Relaxed structures from a DFT study of Zr on Si's site in GeSi3 (P-4m2)

They can include metastable forms and reference structures, such as a clean host or a free molecule. Learned potentials proposed many of the starting structures, and made any amorphous part.

A periodic cell (Ge12Si35Zr), relaxed in r2SCAN:
48
Lattice="-3.8855 -7.7711 -5.4926 3.8855 -7.7711 5.4926 -7.7711 3.8855 5.4926" pbc="T T T"
Ge -3.818 -7.724 -5.386
Si -3.525 -5.853 -3.831
Si -5.687 -5.854 -2.775
Si -5.807 -3.917 -1.456
Si -1.898 -11.72 -1.351
Si -2.161 -8.012 -1.351
Si -5.866 -7.77 -1.405
Si -2.113 -3.624 -1.337
Ge -7.751 -3.953 -0.107
Ge -0.075 -7.785 -0.038
Ge -0.056 -3.842 -0.034
Ge 0.07 -11.731 0.106
Ge -4.011 -7.83 0.104
Ge -3.983 -3.849 0.08
Si -7.673 -1.936 1.112
Si 0.01 -9.702 1.393
Si -7.791 -5.834 1.368
Si -3.903 -5.832 1.41
Si -0.014 -5.809 1.355
Si -0.011 -1.956 1.416
Si -3.904 -1.907 1.432
Si -3.918 -9.768 1.463
Si -1.93 -9.713 2.747
Si -9.711 -5.947 2.741
Si -5.865 -5.831 2.729
Si -1.933 -5.806 2.711
Si 1.94 -5.823 2.742
Si -5.872 -1.92 2.701
Si -5.862 -9.742 2.772
Si -1.948 -1.947 2.767
Zr -8.969 -1.944 3.309
Si -1.887 -7.74 4.032
Si -5.861 -11.687 4.082
Si -5.848 -7.769 4.072
Si 2.002 -7.704 4.138
Si -5.878 -3.877 4.051
Si -1.946 -3.891 4.088
Si -5.887 0.017 4.05
Ge -3.843 -7.695 5.377
Ge 0.021 -7.759 5.487
Ge -3.914 -3.877 5.469
Ge 0.007 -3.901 5.502
Ge -3.937 -0.011 5.47
Si -3.869 -5.823 6.859
Si 0.08 -5.836 6.9
Si -3.897 -1.947 6.878
Si -1.916 -5.825 8.204
Si -5.802 -5.701 8.225

A periodic cell (Ge12Si35Zr, charge +2), relaxed in r2SCAN:
48
Lattice="-3.8855 -7.7711 -5.4926 3.8855 -7.7711 5.4926 -7.7711 3.8855 5.4926" pbc="T T T"
Si -5.851 -5.816 -2.784
Zr -1.908 -5.809 -1.94
Si -5.844 -7.771 -1.471
Si -1.929 -11.749 -1.378
Si -5.881 -3.883 -1.422
Si -1.975 -8.309 -1.313
Si -1.964 -3.322 -1.275
Ge -3.931 -7.794 -0.028
Ge -3.931 -3.874 -0.027
Ge -7.795 -3.843 0.03
Si -7.719 -5.848 1.33
Si -3.891 -9.747 1.404
Si -0.05 -9.724 1.375
Si -3.855 -5.836 1.383
Si -0.037 -5.835 1.359
Si -3.865 -1.911 1.39
Si -0.011 -1.931 1.353
Si 0.089 -13.596 1.544
Si -7.861 -1.933 1.503
Si -9.686 -6.037 2.587
Si -5.835 -9.707 2.74
Si -5.822 -5.851 2.719
Si -1.94 -5.84 2.743
Si -5.825 -1.95 2.698
Si -1.919 -1.957 2.712
Si -1.961 -9.696 2.751
Si -5.803 -3.893 4.028
Si -5.8 -0.001 4.029
Si -5.823 -11.644 4.086
Si -5.824 -7.777 4.088
Si -1.966 -7.77 4.1
Si 1.949 -7.678 4.119
Si -1.937 -3.885 4.054
Ge -7.762 -3.9 5.424
Ge -3.876 -3.882 5.449
Ge -7.745 0.002 5.428
Ge -3.871 -0.016 5.445
Ge -7.738 -11.598 5.512
Ge -7.742 -7.819 5.52
Ge -3.907 -7.797 5.518
Ge -0.016 -7.754 5.476
Ge -0.011 -3.895 5.471
Si -3.856 -5.811 6.84
Si -3.863 -1.946 6.849
Si -0.031 -5.822 6.887
Si -5.829 -5.618 8.088
Si -1.959 -5.807 8.232
Si -5.814 -1.944 8.163

A periodic cell (Ge12Si35Zr, charge -2), relaxed in r2SCAN:
48
Lattice="-3.8855 -7.7711 -5.4926 3.8855 -7.7711 5.4926 -7.7711 3.8855 5.4926" pbc="T T T"
Ge -3.859 -7.644 -5.368
Si -3.667 -5.843 -3.613
Si -1.96 -9.661 -2.742
Si -5.868 -5.842 -2.74
Si -2.299 -7.42 -1.942
Si -2.289 -4.234 -1.949
Si -1.881 -11.62 -1.357
Si -5.89 -7.77 -1.385
Si -5.898 -3.905 -1.406
Ge -3.868 -7.762 -0.083
Ge -3.874 -3.936 -0.118
Ge -7.81 -3.853 -0.007
Ge -0.134 -3.792 0.045
Ge 0.048 -11.785 0.115
Ge -0.141 -7.864 0.068
Si -3.803 -1.979 1.285
Si -0.005 -9.781 1.421
Si -3.902 -9.692 1.365
Si -7.811 -5.808 1.388
Si -3.92 -5.83 1.352
Si -7.866 -1.945 1.426
Si 0.013 -1.889 1.408
Si 0.029 -5.804 1.503
Si -5.707 -1.944 2.614
Si -5.835 -9.708 2.734
Si -1.971 -9.737 2.738
Si -5.842 -5.834 2.725
Si -1.971 -5.82 2.714
Si -1.94 -1.934 2.743
Si 1.923 -9.76 2.753
Si 1.962 -5.819 2.811
Si -1.961 -7.768 4.038
Zr -7.982 -1.95 4.034
Si -5.834 -0.004 4.032
Si -5.872 -11.646 4.09
Si -5.853 -7.766 4.089
Si 1.995 -7.79 4.126
Si -5.826 -3.893 4.061
Si -1.958 -3.891 4.067
Ge -0.005 -7.759 5.449
Ge -3.875 -7.799 5.476
Ge -3.9 -3.891 5.499
Ge 0.004 -3.877 5.471
Ge -3.938 0 5.497
Si -3.927 -5.852 6.88
Si -0.018 -5.825 6.867
Si -3.912 -1.942 6.898
Si -1.967 -5.815 8.217

A periodic cell (Ge12Si35Zr, charge -2, atomic moments summing to 0.7 μB), relaxed in r2SCAN:
48
Lattice="-3.8855 -7.7711 -5.4926 3.8855 -7.7711 5.4926 -7.7711 3.8855 5.4926" pbc="T T T"
Ge -3.869 -7.654 -5.384
Si -3.626 -5.845 -3.686
Si -5.834 -5.835 -2.772
Si -1.947 -9.665 -2.724
Si -2.217 -7.45 -1.842
Si -2.187 -4.178 -1.82
Si -1.895 -11.632 -1.374
Si -5.894 -7.759 -1.398
Si -5.89 -3.911 -1.416
Ge -3.884 -7.772 -0.083
Ge -3.884 -3.926 -0.096
Ge -0.116 -7.914 0.043
Ge -7.808 -3.86 -0.013
Ge -0.112 -3.741 0.021
Ge 0.031 -11.78 0.114
Si -3.925 -5.845 1.349
Si -3.824 -1.969 1.31
Si 0 -9.787 1.446
Si -3.907 -9.697 1.361
Si -7.814 -5.812 1.381
Si -7.945 -1.951 1.405
Si 0.016 -1.881 1.431
Si -0.001 -5.807 1.45
Si -5.761 -1.949 2.599
Si -5.843 -9.712 2.74
Si -1.978 -9.73 2.744
Si -5.857 -5.849 2.719
Si -1.977 -5.828 2.713
Si 1.934 -9.739 2.782
Si 1.943 -5.81 2.775
Si -1.948 -1.936 2.752
Si -5.817 -3.927 4.041
Si -5.828 0.03 4.019
Si -5.873 -11.652 4.087
Si -5.865 -7.776 4.088
Si -1.969 -7.765 4.054
Si 1.973 -7.764 4.116
Si -1.958 -3.898 4.071
Zr -7.927 -1.957 4.057
Ge -3.897 -7.804 5.478
Ge -0.014 -7.753 5.46
Ge -3.904 -3.898 5.49
Ge 0.003 -3.881 5.469
Ge -3.938 0.006 5.492
Si -3.93 -5.853 6.873
Si -0.018 -5.819 6.874
Si -3.912 -1.941 6.883
Si -1.977 -5.808 8.209

A periodic cell (Ge12Si35Zr, charge -4), relaxed in r2SCAN:
48
Lattice="-3.8855 -7.7711 -5.4926 3.8855 -7.7711 5.4926 -7.7711 3.8855 5.4926" pbc="T T T"
Ge -3.854 -7.66 -5.357
Si -3.555 -5.847 -3.642
Si -5.792 -5.833 -2.75
Si -1.954 -9.631 -2.712
Si -2.238 -7.371 -1.916
Si -2.195 -4.242 -1.907
Si -1.865 -11.61 -1.377
Si -5.892 -7.765 -1.389
Si -5.894 -3.91 -1.403
Ge -3.856 -7.767 -0.085
Ge -3.856 -3.954 -0.11
Ge -3.862 -11.649 -0.024
Ge -7.821 -3.862 0.004
Ge -0.145 -3.722 -0.017
Ge 0.063 -11.784 0.128
Ge -0.139 -7.903 0.069
Si -3.856 -1.992 1.308
Si -3.901 -9.691 1.361
Si -7.826 -5.824 1.384
Si -3.93 -5.847 1.365
Si -8.083 -1.965 1.446
Si 0.009 -1.906 1.435
Si 0.036 -9.778 1.459
Si -0.03 -5.784 1.458
Si -5.802 -1.931 2.593
Si -5.843 -9.71 2.734
Si -1.961 -9.738 2.744
Si -5.863 -5.851 2.714
Si -1.989 -5.838 2.734
Si 1.979 -9.76 2.806
Si 1.931 -5.797 2.789
Si -1.961 -1.938 2.753
Si -5.843 -3.937 4.022
Si -5.836 0.048 3.975
Si -5.877 -11.645 4.076
Si -5.862 -7.775 4.071
Si -1.977 -7.774 4.059
Si 1.995 -7.771 4.112
Si -1.955 -3.897 4.071
Zr -7.89 -1.964 4.085
Ge -3.908 -7.821 5.501
Ge -0.006 -7.765 5.459
Ge -3.919 -3.898 5.476
Ge -3.958 0.009 5.483
Si -3.913 -5.844 6.866
Si 0.021 -5.827 6.873
Si -3.924 -1.939 6.879
Si -1.952 -5.791 8.193

A periodic cell (Ge12Si35Zr, charge -4, atomic moments summing to 0.6 μB), relaxed in r2SCAN:
48
Lattice="-3.8855 -7.7711 -5.4926 3.8855 -7.7711 5.4926 -7.7711 3.8855 5.4926" pbc="T T T"
Ge -3.851 -7.642 -5.361
Si -3.634 -5.833 -3.61
Si -1.941 -9.647 -2.695
Si -5.85 -5.835 -2.748
Si -2.284 -4.273 -1.978
Si -2.271 -7.418 -1.917
Si -1.879 -11.626 -1.37
Si -5.892 -7.761 -1.389
Si -5.903 -3.908 -1.409
Ge -3.863 -7.768 -0.082
Ge -3.865 -3.941 -0.129
Ge -3.872 -11.65 -0.018
Ge -7.811 -3.855 -0.001
Ge 0.037 -11.776 0.113
Ge -0.105 -7.877 0.063
Ge -0.155 -3.761 0.081
Si -3.814 -1.996 1.312
Si -0.002 -9.769 1.42
Si -3.903 -9.69 1.366
Si -7.818 -5.808 1.392
Si -3.917 -5.834 1.355
Si -7.907 -1.946 1.423
Si 0.038 -1.879 1.438
Si 0.03 -5.781 1.478
Si -5.75 -1.934 2.589
Si -5.843 -9.712 2.742
Si -1.966 -9.738 2.74
Si -5.848 -5.829 2.717
Si -1.957 -5.835 2.715
Si 1.92 -9.78 2.763
Si 1.957 -5.829 2.81
Si -1.929 -1.933 2.756
Si -5.839 -3.899 4.029
Si -5.859 0.012 4.016
Si -5.874 -11.655 4.085
Si -5.868 -7.765 4.071
Si -1.963 -7.774 4.052
Si 2.009 -7.805 4.106
Si -1.951 -3.904 4.066
Zr -7.962 -1.927 4.064
Ge -3.893 -7.805 5.478
Ge 0.012 -7.775 5.459
Ge -3.912 -3.882 5.478
Ge -3.958 0.014 5.487
Si -3.936 -5.841 6.869
Si -0.016 -5.828 6.869
Si -3.92 -1.939 6.892
Si -1.974 -5.817 8.21

A periodic cell (Ge12Si35Zr, charge -3, atomic moments summing to 0.3 μB), relaxed in r2SCAN:
48
Lattice="-3.8855 -7.7711 -5.4926 3.8855 -7.7711 5.4926 -7.7711 3.8855 5.4926" pbc="T T T"
Ge -3.857 -7.652 -5.356
Si -3.623 -5.837 -3.616
Si -1.951 -9.659 -2.721
Si -5.844 -5.843 -2.749
Si -2.261 -7.422 -1.907
Si -2.261 -4.255 -1.941
Si -1.874 -11.628 -1.366
Si -5.887 -7.77 -1.383
Si -5.897 -3.917 -1.403
Ge -3.863 -7.779 -0.078
Ge -3.868 -3.948 -0.113
Ge -7.816 -3.862 -0.007
Ge -0.121 -3.772 0.045
Ge 0.047 -11.79 0.119
Ge -0.132 -7.884 0.068
Si -3.826 -1.991 1.306
Si 0.005 -9.783 1.431
Si -3.906 -9.703 1.371
Si -7.813 -5.818 1.388
Si -3.925 -5.846 1.355
Si -7.947 -1.962 1.43
Si 0.021 -1.897 1.427
Si 0.008 -5.804 1.487
Si -5.758 -1.94 2.606
Si -5.845 -9.717 2.739
Si -1.969 -9.744 2.744
Si -5.849 -5.842 2.723
Si -1.977 -5.835 2.72
Si 1.935 -9.77 2.769
Si 1.947 -5.826 2.807
Si -1.942 -1.94 2.751
Si -1.972 -7.775 4.048
Si -5.829 -3.914 4.038
Si -5.832 0.014 4.011
Si -5.88 -11.654 4.085
Si -5.863 -7.774 4.08
Si 1.995 -7.797 4.125
Si -1.958 -3.902 4.07
Zr -7.947 -1.95 4.062
Ge -3.895 -7.819 5.484
Ge -0.008 -7.772 5.456
Ge -3.91 -3.903 5.489
Ge 0.013 -3.885 5.47
Ge -3.945 0.001 5.493
Si -3.928 -5.859 6.874
Si -0.013 -5.832 6.87
Si -3.923 -1.948 6.889
Si -1.97 -5.815 8.211

A periodic cell (Ge12Si35Zr, charge -3, atomic moments summing to 1 μB), relaxed in r2SCAN:
48
Lattice="-3.8855 -7.7711 -5.4926 3.8855 -7.7711 5.4926 -7.7711 3.8855 5.4926" pbc="T T T"
Ge -3.86 -7.636 -5.372
Si -3.632 -5.798 -3.679
Si -5.838 -5.827 -2.769
Si -1.929 -9.676 -2.69
Si -2.234 -4.233 -1.894
Si -2.186 -7.494 -1.792
Si -1.907 -11.65 -1.377
Si -5.891 -7.754 -1.404
Si -5.901 -3.908 -1.412
Ge -3.887 -7.779 -0.07
Ge -3.88 -3.932 -0.117
Ge -0.109 -7.911 0.036
Ge -7.814 -3.86 -0.005
Ge 0.011 -11.758 0.101
Ge -0.129 -3.726 0.055
Si -3.811 -1.985 1.311
Si -0.015 -9.773 1.435
Si -3.911 -9.702 1.367
Si -7.815 -5.808 1.387
Si -3.917 -5.84 1.35
Si 0.018 -5.783 1.436
Si -7.902 -1.941 1.396
Si 0.04 -1.863 1.448
Si -5.751 -1.944 2.577
Si -5.849 -9.714 2.748
Si -1.98 -9.732 2.747
Si -5.855 -5.844 2.714
Si -1.957 -5.83 2.708
Si 1.914 -9.765 2.772
Si 1.947 -5.833 2.779
Si -1.932 -1.931 2.755
Si -5.836 -3.916 4.028
Si -5.842 0.019 4.026
Si -5.878 -11.659 4.091
Si -5.871 -7.77 4.08
Si -1.959 -7.768 4.058
Si 1.99 -7.787 4.103
Si -1.962 -3.901 4.067
Zr -7.929 -1.92 4.061
Ge -3.895 -7.797 5.47
Ge 0.006 -7.762 5.466
Ge -3.917 -3.887 5.48
Ge -0.003 -3.888 5.474
Ge -3.942 0.012 5.491
Si -3.941 -5.845 6.872
Si -0.021 -5.823 6.88
Si -3.915 -1.943 6.886
Si -1.985 -5.816 8.213

A periodic cell (Ge12Si35Zr, charge -1, atomic moments summing to 0.3 μB), relaxed in r2SCAN:
48
Lattice="-3.8855 -7.7711 -5.4926 3.8855 -7.7711 5.4926 -7.7711 3.8855 5.4926" pbc="T T T"
Ge -3.813 -7.718 -5.366
Si -3.456 -5.86 -3.786
Si -5.661 -5.856 -2.781
Si -1.952 -9.855 -2.747
Si -5.808 -3.92 -1.458
Si -1.884 -11.73 -1.353
Si -2.188 -8.036 -1.376
Si -5.866 -7.77 -1.407
Si -2.1 -3.622 -1.405
Ge -7.748 -3.93 -0.095
Ge -0.063 -3.838 -0.055
Ge -0.098 -7.802 -0.037
Ge -3.952 -3.853 0.049
Ge 0.084 -11.75 0.121
Ge -4.01 -7.841 0.105
Si -7.721 -1.933 1.169
Si 0.009 -9.704 1.389
Si -7.806 -5.824 1.368
Si -3.909 -5.832 1.401
Si -0.028 -5.806 1.35
Si -0.009 -1.969 1.407
Si -3.894 -1.92 1.424
Si -3.919 -9.775 1.464
Si -1.928 -9.711 2.746
Si -5.873 -5.82 2.724
Si -1.937 -5.806 2.704
Si -5.867 -1.909 2.675
Si -5.864 -9.734 2.775
Si -1.942 -1.95 2.762
Zr -8.901 -1.972 3.418
Si -1.896 -7.735 4.028
Si -5.906 -3.86 4.034
Si -5.89 0.02 4.029
Si -5.861 -11.684 4.086
Si -5.839 -7.756 4.077
Si 2.004 -7.682 4.139
Si -1.954 -3.894 4.083
Ge -3.84 -7.714 5.4
Ge 0.019 -7.761 5.484
Ge -3.93 -3.873 5.465
Ge 0.01 -3.908 5.495
Ge -3.946 -0.001 5.463
Si -3.886 -5.821 6.862
Si 0.084 -5.839 6.907
Si -3.899 -1.939 6.876
Si -1.92 -5.817 8.2
Si -5.82 -5.664 8.229
Si -5.835 -1.933 8.226

A periodic cell (Ge12Si35Zr, charge +1, atomic moments summing to 0.6 μB), relaxed in r2SCAN:
48
Lattice="-3.8855 -7.7711 -5.4926 3.8855 -7.7711 5.4926 -7.7711 3.8855 5.4926" pbc="T T T"
Ge -3.845 -7.708 -5.421
Si -3.572 -5.853 -3.843
Si -5.716 -5.849 -2.801
Si -5.83 -3.926 -1.457
Si -1.919 -11.731 -1.357
Si -5.873 -7.763 -1.42
Si -2.132 -8.075 -1.325
Si -2.096 -3.568 -1.315
Ge -7.77 -3.944 -0.1
Ge -0.07 -7.794 -0.031
Ge -0.048 -3.832 -0.036
Ge 0.04 -11.744 0.078
Ge -4.01 -7.819 0.072
Ge -3.989 -3.849 0.053
Si -7.68 -1.928 1.121
Si -0.022 -9.726 1.394
Si -7.796 -5.842 1.362
Si -3.91 -5.828 1.407
Si -0.021 -5.807 1.351
Si -3.914 -1.902 1.428
Si -0.025 -1.931 1.41
Si -3.932 -9.764 1.452
Si -1.956 -9.717 2.741
Si -9.724 -5.962 2.711
Si -5.873 -5.834 2.719
Si -1.939 -5.802 2.7
Si -5.883 -1.919 2.692
Si -1.961 -1.94 2.748
Si -5.875 -9.735 2.754
Zr -9.034 -1.943 3.304
Si -1.911 -7.734 4.029
Si -5.891 -3.881 4.045
Si -5.889 0.028 4.045
Si -5.871 -11.681 4.079
Si -5.866 -7.769 4.072
Si 1.977 -7.702 4.13
Si -1.959 -3.885 4.08
Ge -3.865 -7.696 5.374
Ge 0 -7.757 5.473
Ge -3.928 -3.87 5.451
Ge -0.01 -3.899 5.488
Ge -3.939 -0.013 5.454
Si -3.887 -5.812 6.851
Si 0.048 -5.835 6.9
Si -3.909 -1.945 6.868
Si -1.941 -5.816 8.191
Si -5.828 -5.692 8.192
Si -5.84 -1.941 8.213

A periodic cell (Ge12Si35Zr), relaxed in r2SCAN:
48
Lattice="-3.8855 -7.7711 -5.4926 3.8855 -7.7711 5.4926 -7.7711 3.8855 5.4926" pbc="T T T"
Si -6.091 -6.009 -2.697
Si -1.997 -11.626 -1.495
Si -5.874 -3.956 -1.438
Si -1.861 -3.889 -1.41
Si -5.89 -7.874 -1.344
Si -1.899 -7.833 -1.341
Ge -3.869 -3.908 -0.069
Ge -3.893 -7.793 -0.01
Ge -7.793 -3.9 -0.003
Ge 0.032 -3.828 0.049
Ge -0.03 -15.18 0.225
Si -3.858 -5.828 1.342
Si 0.029 -9.771 1.442
Si -3.888 -9.744 1.373
Si -7.77 -5.836 1.4
Si 0.012 -5.828 1.405
Si -7.66 -1.95 1.371
Si -3.859 -1.968 1.375
Si -0.003 -1.788 1.384
Zr -0.018 -12.839 1.916
Si -1.962 -9.767 2.735
Si -5.817 -9.724 2.73
Si -1.939 -5.861 2.728
Si -9.733 -5.794 2.715
Si -5.782 -5.78 2.678
Si -1.929 -1.982 2.731
Si -5.772 -1.938 2.746
Si 1.969 -9.689 2.804
Si 1.935 -5.854 2.757
Si -9.444 -2.037 2.843
Si -5.734 -7.724 3.97
Si -1.946 -7.808 4.065
Si -5.813 -3.886 4.077
Si -1.941 -3.919 4.065
Si -5.83 0.015 4.084
Si -5.911 -11.594 4.163
Si 1.974 -7.723 4.186
Ge -7.736 -7.699 5.191
Ge -3.879 -7.765 5.491
Ge -0.032 -7.783 5.499
Ge -7.737 -3.925 5.527
Ge -3.878 -3.891 5.487
Ge -0.002 -3.907 5.475
Ge -3.925 -0.038 5.545
Si -3.92 -5.821 6.893
Si -0.151 -5.836 6.889
Si -3.902 -1.974 6.916
Si -2.036 -5.775 8.291

A periodic cell (Ge12Si35Zr, charge +2), relaxed in r2SCAN:
48
Lattice="-3.8855 -7.7711 -5.4926 3.8855 -7.7711 5.4926 -7.7711 3.8855 5.4926" pbc="T T T"
Si -5.981 -6.037 -2.782
Si -1.984 -11.672 -1.464
Si -5.878 -7.874 -1.358
Si -1.921 -7.827 -1.379
Si -5.9 -3.93 -1.376
Si -1.86 -3.892 -1.394
Ge -3.888 -7.801 -0.024
Ge -7.829 -3.921 0.016
Ge -3.869 -3.902 -0.016
Ge -0.019 -15.286 0.157
Si -3.882 -9.756 1.35
Si 0.043 -9.678 1.394
Si -7.766 -5.861 1.399
Si -3.871 -5.858 1.355
Si -0.001 -5.828 1.417
Si -3.867 -1.952 1.387
Si -7.695 -1.95 1.38
Si -0.006 -1.825 1.436
Zr -0.054 -12.258 2.325
Si -1.953 -9.763 2.714
Si -5.807 -9.723 2.703
Si -1.951 -5.876 2.722
Si -9.7 -5.834 2.731
Si -5.802 -5.802 2.687
Si -9.589 -2.075 2.721
Si -5.794 -1.952 2.742
Si -1.944 -2.004 2.744
Si -5.756 -7.753 3.986
Si -5.89 -11.589 4.133
Si -1.944 -7.815 4.07
Si -5.789 -3.899 4.061
Si -1.943 -3.949 4.069
Si -5.82 0.005 4.078
Si 1.947 -7.717 4.17
Ge -7.732 -7.831 5.256
Ge -7.737 -3.855 5.443
Ge -3.882 -7.792 5.473
Ge -0.035 -7.79 5.489
Ge -3.871 -3.899 5.479
Ge -0.005 -3.921 5.462
Ge -7.715 0.047 5.528
Ge -3.917 -0.041 5.527
Si -3.888 -5.837 6.868
Si -0.117 -5.831 6.889
Si -3.889 -1.979 6.894
Si -5.825 -1.971 8.224
Si -5.774 -5.817 8.266
Si -2.02 -5.801 8.282

A periodic cell (Ge12Si35Zr, charge -2, atomic moments summing to 0.7 μB), relaxed in r2SCAN:
48
Lattice="-3.8855 -7.7711 -5.4926 3.8855 -7.7711 5.4926 -7.7711 3.8855 5.4926" pbc="T T T"
Si -6.008 -5.839 -2.636
Si -1.975 -11.626 -1.486
Si -5.874 -7.788 -1.373
Si -5.885 -3.88 -1.378
Si -1.879 -7.799 -1.347
Si -1.88 -3.837 -1.342
Ge -3.878 -7.766 -0.012
Ge -7.807 -3.856 0.038
Ge -3.878 -3.871 -0.017
Ge 0.033 -7.806 0.072
Ge 0.036 -3.839 0.074
Si -0.015 -9.794 1.386
Si -3.895 -9.719 1.377
Si -7.776 -5.822 1.402
Si -3.867 -5.811 1.37
Si 0.004 -5.826 1.399
Si -7.717 -1.923 1.429
Si -3.851 -1.942 1.401
Si 0.018 -1.862 1.394
Zr 0.094 -13.578 1.508
Si 1.917 -9.77 2.713
Si -5.827 -9.723 2.725
Si -1.958 -9.741 2.737
Si -9.717 -5.778 2.734
Si -5.795 -5.8 2.705
Si -1.936 -5.834 2.744
Si -5.777 -1.932 2.745
Si -1.914 -1.926 2.744
Si 1.914 -5.847 2.755
Si -9.428 -1.927 2.971
Si -5.83 -11.679 4.037
Si 1.894 -7.828 4.017
Si -5.816 -7.746 4.011
Si -1.952 -7.794 4.064
Si -5.832 -3.883 4.076
Si -1.936 -3.878 4.064
Si -5.83 0.006 4.083
Ge -7.789 -7.709 5.325
Ge -3.902 -7.782 5.478
Ge -0.003 -7.785 5.478
Ge -3.883 -3.889 5.484
Ge 0.009 -3.89 5.477
Ge -3.91 -0.027 5.54
Si -3.919 -5.842 6.872
Si -0.042 -5.844 6.871
Si -3.917 -1.969 6.915
Si -1.963 -5.846 8.2
Ge -3.927 -3.934 10.849

A periodic cell (Ge12Si35Zr, charge -2, atomic moments summing to 1.9 μB), relaxed in r2SCAN:
48
Lattice="-3.8855 -7.7711 -5.4926 3.8855 -7.7711 5.4926 -7.7711 3.8855 5.4926" pbc="T T T"
Zr -2.942 -5.82 -3.437
Si -1.984 -9.754 -2.753
Si -5.671 -5.853 -2.838
Si -2.117 -7.807 -1.49
Si -5.869 -3.949 -1.454
Si -2.058 -3.862 -1.459
Si -1.933 -11.683 -1.393
Si -5.914 -7.742 -1.427
Ge -0.103 -7.761 -0.073
Ge -7.824 -3.919 -0.091
Ge -3.978 -7.794 0.01
Ge -3.955 -3.873 -0.001
Ge -0.09 -3.767 -0.013
Ge 0.011 -15.327 0.056
Ge -0.003 -11.788 0.066
Si -7.89 -1.95 1.254
Si -0.023 -9.755 1.383
Si -3.923 -9.738 1.396
Si -7.842 -5.83 1.363
Si -3.931 -5.832 1.38
Si -0.039 -5.785 1.359
Si -3.937 -1.927 1.395
Si -0.043 -1.824 1.399
Si -5.868 -9.747 2.719
Si -1.96 -9.741 2.731
Si -5.887 -5.838 2.693
Si -1.97 -5.83 2.713
Si 1.899 -5.837 2.727
Si -5.94 -1.934 2.67
Si -1.988 -1.913 2.735
Si -8.554 -1.965 3.563
Si -5.913 -11.709 4.036
Si -5.903 -7.778 4.038
Si -1.943 -7.777 4.042
Si -5.901 -3.889 4.016
Si -5.925 0.003 4.043
Si 1.973 -7.761 4.092
Si -1.969 -3.879 4.054
Ge -3.918 -7.744 5.396
Ge -3.941 -3.886 5.441
Ge 0 -7.776 5.456
Ge -0.022 -3.905 5.478
Ge -3.976 -0.006 5.462
Si -3.898 -5.838 6.841
Si 0.061 -5.855 6.883
Si -3.936 -1.95 6.863
Si -1.931 -5.852 8.165
Si -5.83 -5.802 8.214

A periodic cell (Ge12Si35Zr, charge -4, atomic moments summing to 0.8 μB), relaxed in r2SCAN:
48
Lattice="-3.8855 -7.7711 -5.4926 3.8855 -7.7711 5.4926 -7.7711 3.8855 5.4926" pbc="T T T"
Ge -3.85 -7.595 -5.346
Zr -2.907 -5.811 -3.394
Si -5.653 -5.88 -2.841
Si -1.993 -9.773 -2.725
Si -2.142 -7.787 -1.55
Si -5.867 -3.962 -1.466
Si -2.093 -3.847 -1.541
Si -1.883 -11.69 -1.374
Si -5.913 -7.755 -1.425
Ge -0.145 -7.803 -0.051
Ge -7.822 -3.919 -0.096
Ge -3.966 -7.814 0.002
Ge -3.94 -3.858 -0.015
Ge -0.114 -3.818 -0.049
Ge 0.044 -11.837 0.138
Si -7.938 -1.92 1.205
Si -0.019 -5.815 1.329
Si -0.016 -9.751 1.366
Si -3.933 -9.744 1.409
Si -7.849 -5.817 1.374
Si -3.924 -5.826 1.351
Si -3.976 -1.93 1.417
Si -0.046 -1.893 1.385
Si -1.952 -9.753 2.727
Si -5.877 -9.73 2.742
Si 1.93 -9.647 2.741
Si -5.872 -5.809 2.684
Si -1.954 -5.828 2.689
Si 1.896 -5.83 2.75
Si -6.016 -1.911 2.699
Si -1.994 -1.93 2.733
Si -8.526 -1.934 3.537
Si -1.927 -7.774 4.015
Si -5.914 -7.734 4.036
Si -5.93 -3.873 4.033
Si -5.917 0.032 4.046
Si -5.93 -11.7 4.051
Si 2.011 -7.737 4.112
Si -1.968 -3.886 4.051
Ge -3.905 -7.723 5.362
Ge -3.948 -3.887 5.446
Ge 0.01 -7.785 5.455
Ge -0.003 -3.91 5.473
Ge -3.968 0.002 5.473
Si -3.908 -5.838 6.844
Si 0.066 -5.86 6.881
Si -3.941 -1.946 6.871
Si -1.928 -5.83 8.165

A periodic cell (Ge12Si35Zr, charge -3, atomic moments summing to 0.4 μB), relaxed in r2SCAN:
48
Lattice="-3.8855 -7.7711 -5.4926 3.8855 -7.7711 5.4926 -7.7711 3.8855 5.4926" pbc="T T T"
Zr -2.951 -5.824 -3.374
Si -5.692 -5.89 -2.832
Si -1.994 -9.757 -2.716
Si -2.118 -7.797 -1.504
Si -5.864 -3.963 -1.456
Si -2.076 -3.821 -1.55
Si -1.889 -11.683 -1.368
Si -5.926 -7.766 -1.412
Ge -7.823 -3.916 -0.095
Ge -0.117 -3.798 -0.052
Ge -3.972 -7.819 0.01
Ge -0.122 -7.799 -0.031
Ge -3.937 -3.883 -0.024
Ge 0.063 -15.344 0.103
Ge 0.037 -11.843 0.144
Si -7.916 -1.908 1.204
Si -0.021 -5.797 1.327
Si -3.93 -9.752 1.41
Si -0.019 -9.756 1.369
Si -7.854 -5.813 1.377
Si -3.924 -5.835 1.359
Si -3.964 -1.954 1.398
Si -0.048 -1.859 1.393
Si -1.957 -9.761 2.732
Si -5.875 -9.734 2.732
Si -5.878 -5.818 2.684
Si -1.954 -5.832 2.689
Si 1.895 -5.817 2.74
Si -6.01 -1.925 2.704
Si -1.996 -1.934 2.735
Si -8.523 -1.939 3.529
Si -5.907 -11.704 4.033
Si -1.929 -7.781 4.018
Si -5.921 -7.748 4.035
Si -5.921 -3.887 4.038
Si -1.966 -3.891 4.047
Si -5.916 0.031 4.046
Si 2.011 -7.723 4.111
Ge -3.913 -7.717 5.356
Ge -3.94 -3.879 5.44
Ge 0.011 -7.789 5.452
Ge -0.009 -3.911 5.468
Ge -3.975 0.002 5.48
Si -3.91 -5.825 6.835
Si 0.054 -5.86 6.869
Si -3.941 -1.949 6.871
Si -1.932 -5.836 8.157
Si -5.838 -5.745 8.222
